Relaxed structures from a DFT study of the gas-phase silylation CrO2Cl2 + Si2H6 → CrO2(SiH3)Cl + SiH3Cl

They can include metastable forms and fragments. Learned potentials proposed many of the starting structures.

A free molecule (1 Cl, 1 Cr, 3 H, 2 O and 1 Si atoms, singlet), relaxed in ωB97X-D3(BJ):
8
pbc="F F F"
Cr 0.565 0.847 -0.765
Cl -1.024 2.2 -1.072
O 1.714 1.173 0.221
O 0.953 -0.188 -1.849
Si -0.413 -0.793 0.674
H -1.566 -1.355 -0.065
H 0.614 -1.813 0.964
H -0.842 -0.07 1.893
